Computed properties of Si2P2O (I4/mmm)

Si2P2O was derived from Si2As2O (I4/mmm; itself a randomly generated crystal) by replacing As by P.

Method
PBE: plane-wave DFT (VASP), gave the structure

Computing times, on virtual CPUs of a shared server
Method | k-points | One run
PBE (VASP) | 9×9×9 | 72 s on 1 CPU
One run is the wall time to compute the 5-atom cell from scratch, at fixed geometry with those k-points, plus any analysis of its bands, orbitals and charges, which differs between methods.

A machine-learned potential finds that this structure, once disturbed, distorts and gains at least 62 meV per atom. The density of states is a broadened average over interpolated bands, and can be 20% or more from the value at the Fermi level itself. The formation energy's elemental references include orthorhombic P.

Properties
Property | PBE
Formation energy (eV/atom) | −0.666
Volume per atom (Å³) | 19.42
Density of states at E_F (states/eV per atom) | 0.21

It has no band gap in PBE, and the states at the Fermi level are mainly P p. The machine-learned potential SevenNet-0 has no result, as it relaxes the parent to another structure.

Structure
Tetragonal, I4/mmm (No. 139), with a = 4.410 Å, c = 9.988 Å
O 2b (0, 0, 1/2)
Si 4e (0, 0, 0.336)
P 4d (0, 1/2, 1/4)